Relaxed structures: Fm-3m Al(111) on I-42m Zr3GeO8(101)

8 cells of Al(111) on 2 of Zr3GeO8(101), with [1-21] along [010]; the film is strained by +3.0% and +2.8% in the plane and −2.1% along its normal. The learned potential PET-MAD placed the film on the substrate, for up to three pairs of terminations. DFT then relaxed up to 6 Å on each side of the interface, with the rest of the substrate held and the rest of the film rigid, and the same atoms of each slab alone.

The strained slab of Fm-3m Al(111) alone (Al48), relaxed in r2SCAN+rVV10:
48
Lattice="5.0088 0 0 0 11.5923 0 0 0 25.6" pbc="T T F"
Al 3.865 1.249 7.108
Al 1.36 2.699 7.108
Al 3.865 4.147 7.108
Al 1.36 5.596 7.108
Al 3.865 7.046 7.108
Al 1.36 8.495 7.108
Al 3.865 9.944 7.108
Al 1.36 11.393 7.108
Al 2.198 1.25 9.408
Al 4.702 2.699 9.408
Al 2.198 4.148 9.408
Al 4.702 5.597 9.408
Al 2.198 7.046 9.408
Al 4.702 8.495 9.408
Al 2.198 9.944 9.408
Al 4.702 11.393 9.408
Al 0.517 1.252 11.676
Al 3.022 2.701 11.676
Al 0.517 4.15 11.676
Al 3.022 5.599 11.676
Al 0.517 7.048 11.676
Al 3.022 8.497 11.676
Al 0.517 9.947 11.676
Al 3.022 11.396 11.676
Al 3.857 1.252 13.924
Al 1.352 2.701 13.924
Al 3.857 4.15 13.924
Al 1.352 5.599 13.924
Al 3.857 7.048 13.924
Al 1.352 8.497 13.924
Al 3.857 9.947 13.924
Al 1.352 11.396 13.924
Al 2.181 1.249 16.166
Al 4.686 2.698 16.166
Al 2.181 4.147 16.166
Al 4.686 5.596 16.166
Al 2.181 7.045 16.166
Al 4.686 8.494 16.166
Al 2.181 9.943 16.166
Al 4.686 11.392 16.166
Al 0.51 1.243 18.443
Al 3.014 2.692 18.443
Al 0.51 4.141 18.443
Al 3.014 5.59 18.443
Al 0.51 7.039 18.443
Al 3.014 8.488 18.443
Al 0.51 9.937 18.443
Al 3.014 11.386 18.443

The interface (Al48Ge8O64Zr24), relaxed in r2SCAN+rVV10:
144
Lattice="5.0088 0 0 0 11.5923 0 0 0 44.8" pbc="T T F"
O 1.061 2.664 6.835
O 3.565 8.46 6.835
Ge 2.06 3.693 7.772
Ge 4.564 9.489 7.772
O 1.59 0.328 8.04
O 1.581 5.371 7.957
O 4.095 6.124 8.04
O 4.086 11.168 7.957
Zr 0.092 1.469 8.375
O 3.669 3.428 8.395
Zr 2.596 7.265 8.375
O 1.165 9.224 8.395
O 1.115 3.191 9.344
O 3.619 8.987 9.344
Zr 4.99 5.171 9.504
Zr 2.485 10.967 9.504
O 3.522 1.213 9.801
O 1.017 7.009 9.801
O 1.047 0.801 10.477
O 3.552 6.597 10.477
Zr 2.562 2.693 10.774
Zr 0.058 8.489 10.774
O 4.063 4.005 11.119
O 1.558 9.801 11.119
O 1.45 4.852 11.318
O 3.954 10.649 11.318
Ge 4.995 0.372 11.837
Ge 2.491 6.168 11.837
O 3.94 1.693 12.402
O 1.435 7.489 12.402
O 1.519 2.541 12.494
O 4.023 8.337 12.494
Zr 0 3.825 12.972
Zr 2.504 9.621 12.972
O 1.069 0.003 13.211
O 3.573 5.799 13.211
O 0.986 5.339 13.93
O 3.49 11.135 13.93
Zr 2.504 1.468 14.101
Zr 0 7.264 14.101
O 3.49 3.392 14.272
O 0.986 9.188 14.272
O 1.069 2.933 14.991
O 3.573 8.729 14.991
Zr 2.504 4.907 15.23
Zr 0 10.703 15.23
O 1.519 0.395 15.708
O 4.023 6.191 15.708
O 3.94 1.243 15.8
O 1.435 7.039 15.8
Ge 0 2.55 16.36
Ge 2.504 8.346 16.36
O 3.94 3.857 16.919
O 1.435 9.653 16.919
O 1.519 4.705 17.011
O 4.023 10.501 17.011
Zr 2.504 0.193 17.489
Zr 0 5.989 17.489
O 1.069 2.167 17.729
O 3.573 7.963 17.729
O 3.49 1.707 18.448
O 0.986 7.503 18.448
Zr 2.504 3.632 18.618
Zr 0 9.428 18.618
O 3.49 5.556 18.789
O 0.986 11.353 18.789
O 3.542 10.864 19.458
O 1.094 5.14 19.565
Zr 0.042 1.296 19.742
Zr 2.488 7.049 19.782
O 1.55 2.564 20.242
O 4.002 8.356 20.195
O 1.411 9.171 20.313
O 3.951 3.452 20.391
Ge 2.448 10.525 20.797
Ge 0 4.775 20.921
O 1.288 0.143 21.321
O 3.888 1.046 21.425
O 3.941 6.094 21.416
O 1.539 6.961 21.697
Zr 4.961 8.216 21.966
Zr 2.58 2.525 22.08
O 3.506 10.052 22.157
O 1.101 4.334 22.253
Zr 4.878 0.072 22.986
O 3.521 4.097 23.118
O 0.895 9.75 23.097
O 1.073 1.824 23.244
Zr 2.411 5.912 23.318
O 3.739 7.656 23.45
O 3.63 1.627 23.869
Zr 2.574 9.221 24.142
Zr 0.029 3.299 24.21
O 1.483 7.39 24.506
O 3.746 10.88 24.599
O 1.399 4.708 24.766
Al 3.35 0.808 25.511
Al 1.253 7.452 26.327
Al 1.368 4.615 26.597
Al 1.055 1.561 26.688
Al 3.869 6.007 26.739
Al 1.214 10.27 26.713
Al 3.785 3.167 26.865
Al 3.788 8.807 26.858
Al 2.099 0.185 28.915
Al 2.088 6.028 28.923
Al 4.556 10.392 28.934
Al 4.55 1.627 28.978
Al 2.036 3.096 28.962
Al 4.632 4.603 29.005
Al 4.618 7.45 29.023
Al 2.057 8.891 28.983
Al 0.404 0.213 31.237
Al 2.908 1.662 31.237
Al 0.404 3.111 31.237
Al 2.908 4.56 31.237
Al 0.404 6.009 31.237
Al 2.908 7.458 31.237
Al 0.404 8.907 31.237
Al 2.908 10.356 31.237
Al 3.743 0.213 33.484
Al 1.239 1.662 33.484
Al 3.743 3.111 33.484
Al 1.239 4.56 33.484
Al 3.743 6.009 33.484
Al 1.239 7.458 33.484
Al 3.743 8.907 33.484
Al 1.239 10.356 33.484
Al 2.068 0.209 35.727
Al 4.572 1.658 35.727
Al 2.068 3.107 35.727
Al 4.572 4.556 35.727
Al 2.068 6.005 35.727
Al 4.572 7.454 35.727
Al 2.068 8.903 35.727
Al 4.572 10.352 35.727
Al 0.397 0.203 38.004
Al 2.901 1.653 38.004
Al 0.397 3.102 38.004
Al 2.901 4.551 38.004
Al 0.397 6 38.004
Al 2.901 7.449 38.004
Al 0.397 8.898 38.004
Al 2.901 10.347 38.004

The interface (Al48Ge8O64Zr24), relaxed in r2SCAN+rVV10:
144
Lattice="5.0088 0 0 0 11.5923 0 0 0 44.8" pbc="T T F"
O 3.509 4.927 6.985
O 1.005 10.723 6.985
O 4.05 1.69 7.542
O 1.545 7.486 7.542
Zr 2.336 0.657 7.572
Zr 4.84 6.453 7.572
O 1.604 2.637 7.756
O 4.109 8.433 7.756
Ge 2.518 4.108 8.189
Ge 0.013 9.904 8.189
O 1.154 5.179 8.703
O 3.659 10.975 8.703
O 1.376 0.505 9.26
Zr 4.896 1.923 9.323
O 3.88 6.301 9.26
Zr 2.392 7.719 9.323
O 3.584 3.72 9.594
O 1.079 9.516 9.594
O 0.989 3.226 10.482
O 3.494 9.022 10.482
O 3.561 1.243 10.727
Zr 4.998 5.121 10.704
O 1.056 7.04 10.727
Zr 2.494 10.917 10.704
O 1.225 0.784 11.713
O 3.729 6.58 11.713
Zr 2.47 2.7 11.792
Zr 4.975 8.496 11.792
O 4.023 4.027 12.268
O 1.519 9.823 12.268
O 1.435 4.875 12.361
O 3.94 10.671 12.361
Ge 0 0.386 12.92
Ge 2.504 6.182 12.92
O 3.94 1.693 13.479
O 1.435 7.489 13.479
O 1.519 2.541 13.572
O 4.023 8.337 13.572
Zr 0 3.825 14.049
Zr 2.504 9.621 14.049
O 1.069 0.003 14.289
O 3.573 5.799 14.289
O 0.986 5.339 15.008
O 3.49 11.135 15.008
Zr 2.504 1.468 15.179
Zr 0 7.264 15.179
O 3.49 3.392 15.349
O 0.986 9.188 15.349
O 1.069 2.933 16.068
O 3.573 8.729 16.068
Zr 2.504 4.907 16.308
Zr 0 10.703 16.308
O 1.519 0.395 16.786
O 4.023 6.191 16.786
O 3.94 1.243 16.878
O 1.435 7.039 16.878
Ge 0 2.55 17.437
Ge 2.504 8.346 17.437
O 3.94 3.857 17.997
O 1.435 9.653 17.997
O 1.519 4.705 18.089
O 4.023 10.501 18.089
Zr 2.504 0.193 18.567
Zr 0 5.989 18.567
O 1.069 2.167 18.806
O 3.573 7.963 18.806
O 3.511 1.696 19.531
O 0.983 7.512 19.53
Zr 2.504 3.604 19.682
Zr 0.013 9.446 19.704
O 3.476 5.548 19.835
O 0.987 11.364 19.878
O 1.072 5.086 20.531
O 3.591 10.914 20.609
Zr 2.502 7.067 20.802
Zr 4.976 1.247 20.895
O 1.54 2.478 21.305
O 4.009 8.351 21.273
O 3.943 3.384 21.422
O 1.438 9.212 21.432
Ge 0.049 4.664 21.901
Ge 2.574 10.454 21.991
O 3.985 5.98 22.397
O 1.499 0.14 22.581
O 1.536 6.921 22.65
O 4.068 1.112 22.763
Zr 2.486 2.393 23.142
Zr 4.936 8.164 23.096
O 1.222 4.286 23.151
O 3.757 10.051 23.244
Zr 2.557 5.684 23.998
Zr 0.103 11.456 24.216
O 3.457 3.853 24.332
O 0.967 9.386 24.347
O 1.181 1.84 24.544
O 3.776 7.341 24.568
Al 1.231 8.825 26.099
Al 3.689 3.983 26.22
Al 1.127 2.515 26.254
Al 3.705 7.226 26.393
Al 1.189 5.703 26.549
Al 3.651 1.179 26.576
Al 3.653 10.027 26.681
Al 1.159 11.405 26.904
Al 4.584 2.767 28.738
Al 2.076 4.189 28.715
Al 4.543 5.621 28.728
Al 2.089 7.087 28.764
Al 4.629 8.498 28.752
Al 2.054 1.365 28.857
Al 2.058 9.919 28.902
Al 4.484 11.45 28.939
Al 0.378 1.291 31.081
Al 2.883 2.74 31.081
Al 0.378 4.189 31.081
Al 2.883 5.638 31.081
Al 0.378 7.087 31.081
Al 2.883 8.536 31.081
Al 0.378 9.985 31.081
Al 2.883 11.434 31.081
Al 3.718 1.291 33.329
Al 1.213 2.74 33.329
Al 3.718 4.189 33.329
Al 1.213 5.638 33.329
Al 3.718 7.087 33.329
Al 1.213 8.536 33.329
Al 3.718 9.985 33.329
Al 1.213 11.434 33.329
Al 2.042 1.287 35.571
Al 4.547 2.736 35.571
Al 2.042 4.185 35.571
Al 4.547 5.634 35.571
Al 2.042 7.083 35.571
Al 4.547 8.532 35.571
Al 2.042 9.981 35.571
Al 4.547 11.431 35.571
Al 0.371 1.282 37.849
Al 2.875 2.731 37.849
Al 0.371 4.18 37.849
Al 2.875 5.629 37.849
Al 0.371 7.078 37.849
Al 2.875 8.527 37.849
Al 0.371 9.976 37.849
Al 2.875 11.425 37.849
